Relaxed point defects in Ba7Bi4O (C2/m)

Each is one defect in a periodic cell, named by the atoms that it adds and removes. Nearby atoms may have rearranged, and its site needn't be the most stable one. Unless it was free, the lattice is the bulk crystal's, which may come from another functional.

One interstitial S atom (Ba28Bi16O4S), loosely relaxed in HSE06:
49
Lattice="0 -11.6177 0 -7.7276 0 9.8146 -10.5777 0 -9.9376" pbc="T T T"
Ba -11.133 -8.716 -7.58
Ba -11.144 -2.886 -7.635
Bi -9.101 -11.573 -6.605
Bi -9.12 -5.78 -6.6
Ba -7.559 -2.873 -5.361
Ba -7.589 -8.664 -5.333
Ba -12.084 -11.577 -4.659
Ba -12.156 -5.781 -4.671
Bi -10.585 -2.851 -3.476
Bi -10.57 -8.684 -3.381
Ba -8.512 -11.602 -2.423
Ba -8.636 -5.778 -2.372
Bi -15.095 -11.607 -2.2
Bi -15.164 -5.767 -2.25
Bi -5.968 -2.878 -2.167
Bi -6.003 -8.803 -2.135
Ba -13.341 -8.664 -1.479
Ba -13.313 -2.899 -1.473
Ba -4.068 -0.009 -1.49
Ba -4.299 -5.851 -1.35
Ba -18.238 -11.582 -0.158
O -9.424 -5.262 -0.171
O -18.273 -8.673 -0.127
Ba -9.163 -2.808 -0.11
O -9.14 -11.407 -0.036
Ba -9.092 -8.884 0.017
Ba -0.017 -5.888 -0.005
Ba -14.069 -11.555 1.287
Ba -14.108 -5.771 1.262
Ba -4.952 -2.993 1.321
Ba -4.881 -8.795 1.437
S -7.246 -7.146 1.855
Bi -12.279 -8.654 2.023
Bi -3.064 -0.1 2.046
Bi -3.047 -5.842 2.08
Bi -12.346 -2.842 2.065
Ba -9.897 -5.707 2.166
Ba -9.831 -0.092 2.325
Bi -7.728 -2.894 3.277
Bi -7.787 -9.09 3.702
Ba -6.246 -5.834 4.426
Ba -5.848 -0.256 4.499
Ba -10.712 -2.902 5.228
Ba -10.92 -8.588 5.286
Bi -9.045 -11.442 6.24
Bi -9.219 -5.783 6.512
Ba -7.046 -8.675 7.443
Ba -7.097 -2.914 7.447
O -7.719 -2.706 9.762

One interstitial S atom (Ba28Bi16O4S, charge -1, atomic moments summing to 0.6 μB), loosely relaxed in HSE06:
49
Lattice="0 -11.6177 0 -7.7276 0 9.8146 -10.5777 0 -9.9376" pbc="T T T"
Ba -11.178 -2.885 -7.64
Ba -11.224 -8.685 -7.536
Bi -9.15 -5.78 -6.603
Bi -9.125 -0.031 -6.633
Ba -7.62 -8.717 -5.416
Ba -7.538 -2.912 -5.352
S -14.341 -2.919 -5.104
Ba -12.24 -0.254 -4.756
Ba -12.28 -5.567 -4.746
Bi -10.662 -8.731 -3.52
Bi -10.422 -2.919 -3.341
Ba -8.572 -11.594 -2.453
Ba -8.586 -5.877 -2.435
Bi -6.039 -8.728 -2.185
Bi -15.226 -11.493 -2.088
Bi -15.23 -5.907 -2.084
Bi -5.944 -2.876 -2.128
Ba -13.546 -2.898 -1.998
Ba -13.331 -8.704 -1.49
Ba -4.154 0 -1.495
Ba -4.221 -5.778 -1.415
O -9.147 -11.52 -0.085
Ba -18.255 -11.384 -0.142
Ba -9.228 -8.761 -0.118
O -18.296 -8.737 -0.131
O -9.107 -5.998 -0.051
Ba -9.113 -2.913 -0.079
Ba -0.032 -5.895 0.001
O -0.059 -3.021 -0.026
Ba -14.075 -5.767 1.271
Ba -14.03 -0.069 1.269
Ba -5.092 -8.78 1.372
Ba -4.7 -2.926 1.733
Bi -3.053 -11.473 1.896
Bi -12.289 -8.713 2.038
Bi -3.139 -6.022 1.962
Bi -12.252 -2.939 1.951
Ba -9.681 -5.863 2.303
Ba -9.731 -0.028 2.274
Bi -7.794 -2.921 3.188
Bi -7.681 -8.947 3.601
Ba -5.906 -5.496 4.612
Ba -5.785 -0.388 4.566
Ba -10.727 -2.909 5.151
Ba -10.891 -8.599 5.275
Bi -9.08 -11.467 6.245
Bi -9.15 -5.767 6.422
Ba -7.056 -8.638 7.402
Ba -7.135 -2.892 7.512

One interstitial S atom (Ba28Bi16O4S, charge -2), relaxed in HSE06:
49
Lattice="0 -11.6177 0 -7.7276 0 9.8146 -10.5777 0 -9.9376" pbc="T T T"
Ba -11.143 -2.905 -7.646
Ba -11.183 -8.718 -7.547
Bi -9.122 -5.788 -6.605
Bi -9.118 -0.032 -6.607
Ba -7.575 -8.717 -5.41
Ba -7.543 -2.909 -5.338
Ba -12.308 -5.575 -4.754
Ba -12.304 -0.262 -4.756
Bi -10.664 -8.725 -3.547
Bi -10.469 -2.918 -3.353
Ba -8.606 -11.593 -2.453
Ba -8.606 -5.855 -2.453
Bi -6.012 -8.727 -2.219
Bi -15.212 -11.48 -2.094
Bi -15.211 -5.965 -2.102
Bi -6.007 -2.916 -2.114
Ba -13.592 -2.914 -2.011
Ba -13.293 -8.72 -1.471
Ba -4.236 -5.777 -1.432
Ba -4.232 -0.056 -1.429
O -9.146 -11.504 -0.079
Ba -9.144 -8.723 -0.07
O -9.145 -5.946 -0.079
Ba -9.152 -2.911 -0.081
Ba -4.99 -8.727 1.318
Ba -14.047 -5.771 1.268
Ba -14.041 -0.052 1.272
Ba -4.699 -2.913 1.835
Bi -3.063 -11.482 1.939
Bi -3.068 -5.964 1.936
Bi -12.278 -2.913 1.964
Bi -12.27 -8.717 2.063
Ba -9.667 -11.581 2.302
Ba -9.672 -5.876 2.3
Bi -7.819 -2.908 3.187
Bi -7.62 -8.725 3.386
Ba -5.967 -5.555 4.593
Ba -5.963 -0.269 4.596
S -3.864 -2.91 4.889
Ba -10.738 -2.917 5.181
Ba -10.708 -8.729 5.254
Bi -9.164 -5.794 6.445
Bi -9.156 -0.041 6.448
Ba -7.098 -8.707 7.38
Ba -7.142 -2.911 7.485
Ba -7.714 -11.461 9.799
O -7.716 -8.744 9.795
Ba -7.717 -5.93 9.79
O -7.716 -2.97 9.796
